Relaxed structures: amorphous SiO2/HfO2 with an oxide layer of 75% Sc and 25% Te

Each slab has the added oxide between SiO2 below and HfO2 above. Learned potentials melted, quenched and relaxed it. DFT then relaxed only its middle, for up to 12 steps.

A slab (Hf24O109Sc6Si24Te2), relaxed in r2SCAN:
165
Lattice="10.5 0 0 0 10.5 0 0 0 29" pbc="T T F"
O 7.251 0.693 5.419
O 4.544 0.043 5.503
O 0.292 7.362 5.45
O 9.718 9.804 5.535
O 3.735 7.748 5.644
O 1.915 9.595 5.575
O 5.562 2.706 5.893
O 0.119 4.393 5.868
Si 0.486 8.895 6.02
Si 3.477 9.357 6.025
Si 5.759 1.071 6.056
O 9.642 1.796 6.15
O 4.323 5.068 6.15
Si 8.717 0.44 6.151
Si 0.344 5.976 6.347
Si 3.5 6.407 6.606
Si 5.507 4.121 6.765
O 1.92 6.02 6.824
Si 10.071 3.192 6.862
O 6.832 5.11 6.897
O 9.479 6.137 7.276
O 8.721 3.647 7.627
O 8.28 10.356 7.623
O 5.866 0.78 7.653
O 0.529 8.757 7.654
O 3.595 9.379 7.654
Si 8.234 5.179 7.764
O 4.152 6.838 8.033
O 6.113 8.684 8.039
O 0.654 3.058 8.078
O 5.189 3.599 8.273
Si 6.819 10.139 8.306
Si 4.563 8.34 8.458
O 0.574 0.648 8.65
Si 0.458 9.596 9.026
O 7.46 5.15 9.226
Si 0.298 2.076 9.32
Si 6.239 4.034 9.543
O 7.163 0.085 9.84
O 9.677 9.084 9.932
O 9.335 1.919 9.977
O 6.875 2.644 9.997
O 4.384 8.499 10.005
O 1.656 9.383 10.174
O 1.451 2.554 10.304
Si 7.828 1.454 10.501
O 5.467 4.628 10.839
O 2.838 6.543 11.189
O 7.956 7.57 11.31
Si 4.042 7.656 11.312
Si 9.428 8.225 11.301
O 0.198 7.202 11.432
O 2.964 0.781 11.496
Si 2.333 2.266 11.586
Si 2.237 9.848 11.621
O 3.548 3.262 11.776
O 5.425 7.161 11.909
Si 1.438 6.353 12.035
O 7.877 1.322 12.089
O 0.932 4.824 12.086
Si 4.86 4.095 12.25
O 3.349 8.824 12.209
Si 6.924 7.248 12.554
O 9.366 9.062 12.7
O 1.283 2.337 12.826
O 1.218 9.964 12.867
O 7.396 5.873 13.237
O 5.806 3.218 13.255
Si 0.624 3.758 13.286
O 4.38 5.207 13.346
O 1.733 6.832 13.586
O 9.543 3.67 13.651
O 6.792 8.414 13.687
Si 10.333 9.826 13.713
Sc 8.166 1.985 13.887
O 9.871 0.819 14.156
Te 4.038 1.5 14.408
Te 3.425 7.197 14.432
O 1.533 4.162 14.559
O 4.758 10.314 14.597
Sc 8.372 5.114 14.769
Sc 5.439 4.526 14.984
O 0.112 9.239 15.223
O 7.194 0.782 15.34
Hf 6.472 9.408 15.329
O 7.437 3.363 15.443
O 2.697 1.205 15.704
O 3.784 5.844 15.712
O 9.989 5.868 15.725
Sc 0.761 0.806 15.8
O 4.833 2.6 15.774
O 6.765 5.819 15.884
O 2.568 8.087 15.872
O 10.412 2.551 16.281
Hf 0.834 4.405 16.341
O 8.019 8.434 16.377
Sc 9.905 7.743 16.668
O 5.339 8.386 16.728
Hf 6.892 2.107 16.995
O 2.411 3.653 17.352
Hf 6.805 7.055 17.483
Hf 3.354 7.16 17.511
O 5.239 0.685 17.593
O 1.611 6.088 17.601
O 8.433 0.709 17.689
O 1.391 0.877 17.805
Hf 3.58 2.122 17.946
O 5.028 6.106 17.911
O 8.723 6.491 17.939
O 5.417 3.185 18.091
Sc 9.895 2.058 18.198
O 8.141 3.25 18.251
O 10.367 8.942 18.421
O 0.056 3.905 18.508
O 3.186 8.806 18.714
O 6.851 8.655 18.989
Hf 5.179 9.943 19.116
Hf 1.753 4.781 19.247
Hf 8.815 4.976 19.196
Hf 8.48 9.904 19.19
Hf 1.499 9.966 19.172
Hf 5.009 4.702 19.313
O 3.426 0.707 19.598
O 3.341 3.409 19.577
O 6.868 5.644 19.651
O 3.341 6.035 19.693
O 6.825 0.579 19.773
O 10.24 0.687 19.767
O 0.001 5.92 19.853
O 1.62 4.739 21.361
O 5.12 4.737 21.36
O 8.617 4.74 21.362
O 1.621 9.99 21.359
O 5.118 9.986 21.36
O 8.617 9.989 21.357
O 1.62 2.016 21.554
O 5.119 2.013 21.555
O 8.618 2.016 21.554
O 1.618 7.265 21.553
O 5.119 7.262 21.554
O 8.618 7.264 21.554
Hf 3.368 0.899 21.846
Hf 6.868 0.899 21.845
Hf 10.369 0.902 21.841
Hf 3.368 6.148 21.843
Hf 6.868 6.148 21.845
Hf 10.368 6.15 21.846
Hf 1.62 3.485 22.945
Hf 5.12 3.484 22.943
Hf 8.619 3.484 22.945
Hf 1.62 8.735 22.941
Hf 5.119 8.732 22.944
Hf 8.619 8.735 22.941
O 3.37 4.776 23.316
O 6.866 4.775 23.317
O 10.369 4.778 23.318
O 3.368 10.025 23.317
O 6.869 10.026 23.316
O 10.368 10.028 23.311
O 3.369 2.335 23.372
O 6.87 2.335 23.371
O 10.369 2.337 23.369
O 3.368 7.584 23.368
O 6.869 7.585 23.37
O 10.369 7.588 23.369

A slab (Hf24O109Sc6Si24Te2), relaxed in r2SCAN:
165
Lattice="10.5 0 0 0 10.5 0 0 0 29" pbc="T T F"
O 6.674 5.241 5.221
O 9.338 4.465 5.361
O 5.724 2.921 5.465
O 8.583 6.984 5.45
O 5.652 0.36 5.594
O 0.932 2.723 5.737
O 3.814 4.537 5.676
O 0.122 8.522 5.692
O 7.84 9.416 5.688
O 5.369 8.294 5.841
O 1.144 0.239 5.935
Si 5.435 4.437 5.919
Si 8.158 5.497 5.85
O 3.397 1.702 6.028
O 3.029 6.829 6.057
Si 9.041 8.372 6.106
Si 5.002 1.686 6.211
Si 0.051 3.935 6.315
Si 6.322 9.556 6.255
Si 1.845 1.586 6.438
O 1.177 5.092 6.537
Si 1.333 9.261 6.539
Si 2.759 5.348 6.638
O 2.973 9.179 6.582
Si 4.019 7.942 6.673
O 5.596 4.886 7.482
O 8.157 5.403 7.478
O 9.838 3.473 7.71
O 8.956 8.503 7.728
O 5.412 1.902 7.756
O 6.14 9.698 7.872
O 1.737 1.59 8.057
O 4.577 7.365 8.109
O 0.969 8.95 8.096
O 3.217 5.222 8.221
Si 8.679 4.283 8.528
Si 4.744 5.787 8.535
Si 9.995 9.21 8.741
O 9.903 0.354 8.79
O 7.448 3.324 8.986
Si 6.199 2.299 9.127
Si 0.753 1.151 9.267
Si 5.685 9.98 9.379
O 4.071 10.19 9.5
O 6.501 0.839 9.814
O 9.175 5.053 9.863
O 5.448 5.995 9.974
O 0.242 2.445 10.082
O 5.185 3.093 10.098
O 9.727 8.588 10.177
O 1.663 0.274 10.313
O 5.977 8.73 10.331
O 2.685 3.342 10.589
Si 3.171 10.47 10.822
Si 6.044 7.219 10.915
O 7.648 7.059 11.074
Si 4.081 2.844 11.236
Si 1.197 3.154 11.173
Si 9.631 5.25 11.398
O 0.63 4.63 11.468
Si 8.939 7.996 11.463
O 3.908 1.248 11.57
O 9.905 6.758 11.964
O 3.262 9.449 12.073
O 5.299 7.118 12.331
O 1.211 2.306 12.526
O 8.709 4.474 12.488
O 8.652 9.167 12.497
O 4.399 3.554 12.625
O 6.077 0.066 13.524
O 8.162 2.103 13.538
Sc 8.026 0.116 13.687
Hf 4.223 10.21 13.677
Si 8.666 3.567 13.838
Sc 4.743 6.81 14.117
Te 1.297 5.245 14.183
Sc 1.269 1.968 14.378
O 3.248 1.285 14.472
Sc 4.228 3.144 14.494
O 10.218 3.638 14.551
O 2.551 6.627 14.781
O 2.273 3.8 14.943
O 4.948 4.983 14.87
O 4.292 8.63 14.932
O 10.209 0.96 15.002
O 7.895 4.358 15.073
O 8.712 9.433 15.397
O 6.442 7.137 15.511
O 0.929 9.292 15.527
O 0.318 5.9 15.703
Si 10.083 10.175 15.94
O 5.615 2.813 16.104
Hf 1.473 7.636 16.328
Sc 8.289 7.675 16.346
Hf 6.272 4.99 16.357
O 5.444 10.456 16.449
Sc 9.519 4.343 16.518
Hf 5.2 8.343 16.824
O 8.065 5.733 17.207
O 10.171 7.884 17.316
O 8.94 2.693 17.366
O 4.966 6.288 17.384
O 3.037 8.319 17.351
O 9.943 0.028 17.54
Te 5.529 1.501 17.47
O 3.661 1.689 17.668
O 7.234 8.486 17.765
O 2.611 5.178 18.338
O 6.258 4.263 18.385
O 10.106 5.075 18.481
O 5.048 8.847 18.818
Hf 9.57 1.756 18.932
O 0.898 2.447 18.976
Hf 4.548 5.275 19.14
Hf 10.205 8.921 19.109
Hf 8.038 5.21 19.202
Hf 2.977 8.729 19.332
O 1.353 10.032 19.255
Hf 2.664 1.711 19.407
O 1.189 7.43 19.432
Hf 1.164 5.465 19.546
O 6.372 6.458 19.697
Hf 6.758 8.331 19.731
O 3.651 3.413 19.915
O 8.69 3.397 19.935
O 8.775 7.207 19.864
O 8.868 10.359 19.867
O 3.666 0.052 19.98
O 3.68 6.912 19.996
O 5.123 1.692 21.532
O 10.374 1.701 21.537
O 5.117 5.195 21.527
O 10.368 5.209 21.534
O 5.124 8.691 21.535
O 10.376 8.715 21.544
O 2.593 1.699 21.729
O 7.843 1.699 21.733
O 2.588 5.198 21.72
O 7.84 5.205 21.727
O 2.594 8.701 21.732
O 7.846 8.703 21.739
Hf 3.704 3.449 22.009
Hf 8.953 3.454 22.014
Hf 3.708 6.948 22.01
Hf 8.958 6.953 22.023
Hf 3.709 10.449 22.015
Hf 8.962 10.454 22.027
Hf 1.12 1.702 23.122
Hf 6.369 1.697 23.12
Hf 1.12 5.202 23.117
Hf 6.366 5.198 23.115
Hf 1.126 8.703 23.127
Hf 6.371 8.696 23.123
O 5.069 3.449 23.486
O 7.511 3.45 23.538
O 2.263 3.453 23.539
O 10.319 3.461 23.488
O 2.27 6.948 23.538
O 5.073 6.941 23.489
O 7.515 6.947 23.548
O 10.327 6.958 23.497
O 5.074 10.445 23.493
O 2.269 10.454 23.544
O 7.515 10.45 23.55
O 10.325 10.461 23.508

A slab (Hf24O109Sc6Si24Te2), relaxed in r2SCAN:
165
Lattice="10.5 0 0 0 10.5 0 0 0 29" pbc="T T F"
O 9.456 5.36 5.222
O 6.75 5.894 5.244
O 4.896 7.964 5.218
O 4.37 0.25 5.519
O 0.571 7.324 5.519
O 1.628 4.806 5.605
O 2.514 9.02 5.62
O 4.18 5.397 5.676
Si 5.356 6.507 5.837
Si 4.083 9.208 5.942
O 6.089 2.103 5.985
O 3.513 2.834 5.963
Si 8.049 5.33 6.049
Si 0.357 5.767 5.957
O 0.042 10.028 5.972
Si 1.043 8.726 6.179
Si 4.574 1.642 6.336
Si 3.06 4.377 6.277
O 7.927 3.803 6.557
O 8.487 1.21 6.754
Si 7.349 2.369 6.966
Si 9.803 0.37 7.176
O 8.207 6.273 7.369
O 5.62 6.753 7.42
O 4.476 9.098 7.523
O 0.142 5.611 7.578
O 1.114 8.47 7.771
O 4.504 1.344 7.941
O 0.369 1.413 7.881
O 2.906 4.525 7.9
O 9.441 9.755 8.305
Si 4.758 7.742 8.357
O 6.78 2.412 8.502
Si 9.351 6.058 8.483
O 3.315 7.041 8.524
Si 0.017 8.71 8.929
Si 5.675 1.375 9.087
Si 2.939 5.57 9.143
Si 0.977 1.801 9.325
O 9.606 7.442 9.258
O 6.456 10.473 9.338
O 2.087 0.731 9.822
O 9.086 5.18 9.833
O 5.423 8.152 9.753
O 1.552 5.609 9.915
O 0.648 3.155 9.965
O 4.151 5.096 10.12
O 0.637 9.123 10.304
O 5.081 1.889 10.495
Si 6.345 9.301 10.489
O 7.654 8.551 10.998
Si 1.448 10.286 11.041
Hf 0.206 4.886 11.207
Sc 7.972 6.595 11.284
O 0.282 0.865 11.445
Si 4.605 5.718 11.557
O 6.188 6.019 11.55
O 3.669 7.084 11.718
O 5.599 10.104 11.729
Si 5.043 1.15 11.945
O 2.271 9.287 12.03
O 1.005 6.642 12.147
Si 2.267 7.588 12.338
O 9.214 5.539 12.458
O 3.584 0.981 12.559
O 0.092 3.279 12.703
Si 10.264 1.658 12.803
O 4.286 4.78 12.818
O 8.633 1.556 12.903
O 6.027 1.986 12.975
Si 7.415 2.114 13.816
Sc 3.675 9.905 13.839
O 2.484 7.822 13.941
O 0.438 0.809 13.953
O 7.543 3.734 14.035
O 7.926 7.878 14.11
O 5.146 8.384 14.163
Sc 5.48 4.325 14.335
Sc 9.505 4.315 14.306
Te 9.797 7.803 14.684
O 5.925 6.199 14.889
Si 6.48 7.753 14.877
O 4.847 0.5 15.017
Hf 3.847 6.903 15.061
O 9.878 6.043 15.219
O 7.472 1.499 15.322
O 3.542 5.013 15.374
O 2.512 10.322 15.548
Sc 1.065 1.36 15.731
O 10.337 3.024 15.702
O 2.939 2.184 16.095
O 5.444 3.377 16.115
Si 3.755 0.721 16.151
O 6.555 8.209 16.4
O 9.718 8.469 16.412
O 3.327 7.825 16.62
Te 6.814 2.215 17.033
Hf 3.439 3.87 17.032
O 8.014 3.653 17.248
O 4.305 0.539 17.636
O 0.797 1.243 17.742
Sc 9.868 2.767 17.728
O 8.482 1.193 17.877
O 1.728 4.351 17.934
O 4.779 6.077 18.072
O 8.178 6.361 18.053
O 1.108 7.021 18.338
Hf 6.419 7.492 18.253
Hf 9.674 7.802 18.376
Hf 3.14 7.636 18.544
O 4.185 3.395 18.765
O 7.825 8.814 18.877
O 4.946 8.625 19.08
O 2.558 9.388 19.25
O 9.939 4.059 19.308
O 10.181 9.447 19.33
Hf 4.494 0.064 19.547
Hf 1.158 0.355 19.523
Hf 1.057 5.35 19.511
Hf 8.317 0.135 19.569
Hf 8.185 5.03 19.601
O 6.655 3.84 19.73
Hf 4.974 4.872 19.724
O 6.389 0.784 19.968
O 2.921 1.252 20.144
O 2.968 6.167 20.052
O 6.5 6.414 20.101
O 9.836 6.509 20.09
O 9.923 1.333 20.156
O 1.177 5.234 21.744
O 4.684 5.234 21.746
O 8.177 5.231 21.747
O 1.177 10.483 21.744
O 4.686 10.483 21.745
O 8.177 10.482 21.748
O 1.176 2.507 21.936
O 4.679 2.508 21.938
O 8.176 2.506 21.944
O 1.178 7.758 21.936
O 4.681 7.758 21.939
O 8.179 7.757 21.942
Hf 2.928 1.394 22.227
Hf 6.427 1.391 22.233
Hf 9.926 1.392 22.23
Hf 2.929 6.644 22.228
Hf 6.429 6.641 22.231
Hf 9.927 6.643 22.229
Hf 1.178 3.978 23.326
Hf 4.678 3.978 23.328
Hf 8.177 3.977 23.331
Hf 1.18 9.228 23.326
Hf 4.682 9.228 23.328
Hf 8.18 9.227 23.331
O 2.929 0.02 23.696
O 6.429 0.018 23.706
O 9.928 0.02 23.703
O 2.927 5.27 23.697
O 6.427 5.268 23.705
O 9.926 5.27 23.702
O 2.926 2.83 23.752
O 6.425 2.827 23.758
O 9.928 2.829 23.755
O 2.929 8.08 23.753
O 6.43 8.077 23.757
O 9.931 8.079 23.754

A slab (Hf24O109Sc6Si24Te2), relaxed in r2SCAN:
165
Lattice="10.5 0 0 0 10.5 0 0 0 29" pbc="T T F"
O 3.771 7.743 5.21
O 9.585 5.311 5.313
O 9.465 2.635 5.436
O 9.933 0.17 5.488
O 1.26 6.575 5.487
O 5.697 9.625 5.49
O 1.648 9.165 5.588
O 7.476 1.032 5.851
Si 2.315 7.725 5.906
O 9.752 8.157 5.866
O 6.062 6.858 5.981
Si 5.131 8.196 5.997
Si 10.224 6.617 6.051
Si 9.016 1.282 6.204
O 4.958 1.707 6.187
Si 9.757 3.975 6.242
Si 0.182 9.459 6.204
Si 6.038 0.501 6.313
O 5.662 4.224 6.555
O 0.708 3.971 6.959
Si 4.71 3.021 7.125
O 3.136 3.356 7.153
Si 5.891 5.716 7.155
O 8.655 4.036 7.43
O 2.402 7.455 7.516
O 9.818 6.382 7.623
O 4.741 8.423 7.568
O 9.345 1.273 7.825
O 0.458 9.829 7.78
O 6.136 0.165 7.873
Si 1.774 3.389 8.024
O 4.539 5.926 8.047
O 7.151 5.95 8.144
Si 8.667 5.42 8.264
Si 3.788 7.325 8.323
O 1.317 1.88 8.455
Si 0.189 0.711 8.613
O 5.104 2.772 8.669
O 1.843 4.355 9.3
Si 6.079 10.334 9.44
O 4.607 9.887 9.846
O 8.879 5.338 9.856
O 3.584 7.577 9.877
O 10.452 0.455 10.176
Si 5.088 2.442 10.232
O 7.177 9.392 10.184
O 6.24 1.235 10.369
O 2.117 9.55 10.39
O 3.644 1.901 10.691
Si 3.588 8.972 10.712
Si 1.855 4.679 10.898
O 5.781 6.372 10.858
O 5.474 3.739 11.113
Sc 7.24 7.505 11.11
O 3.299 5.332 11.204
Si 0.998 10.293 11.249
O 0.544 5.561 11.278
Si 9.462 5.149 11.384
Si 4.878 5.24 11.573
O 1.71 3.331 11.748
O 9.174 3.72 12.018
Si 2.73 2.114 12.058
O 0.159 9.248 12.128
Sc 7.012 0.15 12.223
O 1.714 0.861 12.217
O 8.57 6.299 12.195
O 3.976 8.93 12.261
O 6.546 8.597 12.703
O 8.822 0.361 13.041
O 6.697 1.828 13.015
O 5.122 5.231 13.148
O 3.704 2.382 13.264
Sc 8.611 2.57 13.506
Si 9.875 9.659 13.495
Sc 5.432 3.308 13.676
O 9.076 8.35 13.929
Te 5.11 8.239 13.968
Hf 8.588 6.561 14.343
O 7.391 3.848 14.527
O 10.223 5.588 14.64
O 0.336 10.133 14.652
O 5.373 9.842 14.889
O 10.043 2.523 14.997
O 6.618 7.288 15.01
O 4.891 3.105 15.639
O 2.265 4.116 15.668
Sc 0.562 1.029 15.912
Hf 0.221 4.189 15.967
O 2.53 1.539 16.072
Si 3.323 3 16.132
O 8.545 7.077 16.42
Hf 6.971 3.76 16.526
O 6.17 5.568 16.74
Si 6.882 7.053 16.74
O 8.819 4.49 16.791
Sc 5.666 10.445 16.913
O 6.949 1.525 17.131
O 6.536 8.584 17.314
O 0.639 0.088 17.713
O 0.635 2.675 17.666
O 3.546 3.032 17.78
O 0.521 5.241 17.765
O 3.741 8.076 17.909
O 3.962 0.227 17.965
O 0.579 7.831 18.106
Hf 9.499 6.474 18.155
Hf 2.246 1.262 18.295
Te 2.361 6.74 18.285
O 7.198 3.573 18.565
O 7.422 6.695 18.567
O 6.115 10.378 19.143
Hf 7.377 1.575 19.158
O 8.747 10.304 19.195
Hf 0.34 3.765 19.369
Hf 7.303 8.738 19.373
Hf 0.186 9.463 19.368
Hf 3.976 9.283 19.476
Hf 3.967 3.85 19.572
O 2.268 5.058 19.554
O 9.284 5.152 19.688
O 5.252 5.281 19.661
O 2.097 10.281 19.732
Hf 7.186 5.02 19.83
O 2.081 2.526 19.942
O 2.328 7.731 19.946
O 9.227 7.885 19.867
O 5.552 2.403 20.019
O 9.185 2.428 19.951
O 5.555 8.007 20.061
O 0.362 3.758 21.597
O 3.868 3.757 21.59
O 7.366 3.758 21.593
O 0.367 9.009 21.607
O 3.869 9.01 21.607
O 7.37 9.012 21.608
O 0.366 1.231 21.794
O 3.867 1.23 21.793
O 7.367 1.231 21.801
O 0.368 6.483 21.794
O 3.868 6.483 21.79
O 7.367 6.485 21.795
Hf 2.117 2.347 22.077
Hf 5.616 2.346 22.079
Hf 9.116 2.349 22.083
Hf 2.118 7.6 22.088
Hf 5.617 7.601 22.087
Hf 9.118 7.601 22.089
Hf 0.366 5.011 23.181
Hf 3.867 5.01 23.175
Hf 7.365 5.01 23.179
Hf 0.367 10.265 23.189
Hf 3.866 10.264 23.19
Hf 7.367 10.263 23.194
O 2.118 3.719 23.546
O 5.615 3.716 23.548
O 2.116 0.914 23.611
O 5.613 0.911 23.615
O 9.118 0.913 23.615
O 9.113 3.718 23.554
O 2.118 6.159 23.608
O 5.614 6.157 23.608
O 9.116 6.158 23.609
O 2.117 8.971 23.561
O 5.618 8.968 23.563
O 9.12 8.97 23.564

A slab (Hf24O109Sc6Si24Te2), relaxed in r2SCAN:
165
Lattice="10.5 0 0 0 10.5 0 0 0 29" pbc="T T F"
O 0.125 0.099 5.208
O 0.422 7.996 5.265
O 2.744 9.601 5.415
O 8.546 9.056 5.511
O 8.246 1.367 5.632
Si 1.164 9.407 5.673
O 7.656 3.997 5.816
O 8.871 6.288 5.775
Si 9.131 0.048 5.914
Si 9.46 7.758 5.995
O 4.395 0.877 6.364
O 6.388 6.367 6.351
O 4.925 8.612 6.429
Si 7.792 2.586 6.622
Si 7.702 5.45 6.551
Si 3.871 9.848 6.599
O 3.899 6.18 7.072
Si 5.206 7.167 7.112
O 3.931 3.467 7.176
O 6.352 2.299 7.275
O 1.158 9.436 7.285
Si 4.771 2.083 7.407
O 9.299 10.493 7.544
O 9.624 7.905 7.631
O 8.867 2.793 7.833
Si 3.706 4.853 8.008
Si 10.282 9.322 8.091
O 7.91 5.144 8.156
O 3.472 9.816 8.187
O 2.251 5.004 8.706
O 5.641 7.363 8.677
O 4.45 1.598 8.921
Si 8.786 3.986 8.944
Te 1.162 1.704 9.072
O 4.765 4.986 9.221
O 10.265 4.553 9.304
Si 3.815 0.216 9.491
O 10.496 9.419 9.646
Si 1.223 4.921 9.94
Si 5.124 6.43 9.976
O 2.361 0.693 10.146
O 8.028 3.493 10.231
O 10.277 1.815 10.308
O 6.822 1.107 10.607
O 3.734 7.086 10.588
O 4.723 10.042 10.596
O 1.274 6.253 10.808
O 1.685 3.719 10.935
O 6.154 6.127 11.135
Si 0.086 9.018 11.221
Si 7.432 2.437 11.297
Si 6.008 0 11.529
O 1.608 8.581 11.507
Si 2.43 7.171 11.571
O 9.335 8.027 11.551
O 6.94 9.189 11.678
Si 10.137 1.455 11.943
O 10.393 10.399 12.021
O 6.379 3.3 12.119
O 8.647 1.939 12.275
Si 8.037 8.376 12.533
Si 1.667 3.543 12.593
O 0.691 2.257 12.829
O 5.563 0.692 12.885
Sc 6.675 5.266 12.862
O 3.131 3.262 13.085
O 2.743 6.868 13.113
O 0.898 4.857 13.176
Sc 4.944 2.557 13.434
O 7.394 7.151 13.369
O 8.752 4.855 13.585
O 8.695 9.286 13.694
Si 10.197 5.521 14.026
O 10.31 7.133 14.202
O 5.621 4.342 14.288
O 3.341 10.296 14.592
O 4.995 7.048 14.843
Si 9.721 8.618 14.779
O 0.457 9.673 14.761
Hf 3.156 6.924 15.102
Si 1.922 10.087 15.35
O 4.973 2.044 15.399
Sc 6.778 7.411 15.447
O 10.3 4.808 15.537
Te 8.654 3.867 15.603
O 3.08 5.179 15.947
Hf 4.904 0.126 15.995
O 7.643 5.375 16.021
O 6.301 9.241 15.992
O 1.777 1.043 16.085
Sc 4.777 3.935 16.116
O 8.802 8.352 16.056
O 2.3 8.613 16.053
O 6.03 0.677 17.616
O 8.825 3.594 17.595
O 6.396 7.014 17.568
O 6.221 3.7 17.675
O 3.667 10.403 17.654
O 3.651 3.315 17.762
O 1.098 3.457 17.783
O 3.683 7.114 17.752
O 8.656 0.138 17.892
O 1.14 6.962 17.855
Hf 7.742 8.808 17.949
O 1.051 10.354 17.913
Hf 2.157 1.766 18.055
Sc 2.266 5.21 18.057
O 8.796 7.006 18.136
Hf 7.514 5.384 18.216
Hf 2.269 8.636 18.196
Sc 7.459 1.879 18.297
O 6.095 8.932 19.215
Hf 4.948 0.167 19.328
Hf 10.247 3.521 19.346
Hf 4.967 7.135 19.25
Hf 10.086 0.039 19.372
Hf 4.898 3.582 19.371
Hf 10.308 6.953 19.41
O 0.809 1.737 19.58
O 0.831 5.202 19.631
O 6.058 5.382 19.588
O 3.495 1.714 19.732
O 3.553 5.25 19.72
O 0.824 8.75 19.676
O 6.069 1.903 19.755
O 8.823 1.872 19.808
O 8.789 5.111 19.799
O 3.592 8.801 19.791
O 8.772 8.877 19.786
O 4.691 0.039 21.458
O 9.943 0.04 21.47
O 4.691 3.546 21.463
O 9.942 3.542 21.471
O 4.69 7.038 21.46
O 9.943 7.037 21.47
O 2.164 0.038 21.656
O 7.415 0.04 21.66
O 2.161 3.542 21.65
O 7.416 3.541 21.66
O 2.16 7.036 21.656
O 7.415 7.04 21.663
Hf 3.28 1.791 21.938
Hf 3.281 5.29 21.943
Hf 3.279 8.788 21.94
Hf 8.533 1.79 21.951
Hf 8.533 5.292 21.954
Hf 8.531 8.79 21.952
Hf 5.941 0.038 23.044
Hf 5.945 3.54 23.048
Hf 5.94 7.039 23.049
Hf 0.698 0.038 23.051
Hf 0.699 3.539 23.052
Hf 0.696 7.037 23.054
O 4.648 1.791 23.412
O 9.902 1.79 23.425
O 4.647 5.298 23.421
O 9.9 5.295 23.431
O 4.648 8.791 23.413
O 9.904 8.791 23.423
O 1.845 1.792 23.467
O 7.089 1.79 23.472
O 1.845 5.285 23.474
O 7.088 5.288 23.476
O 1.846 8.786 23.473
O 7.089 8.79 23.476
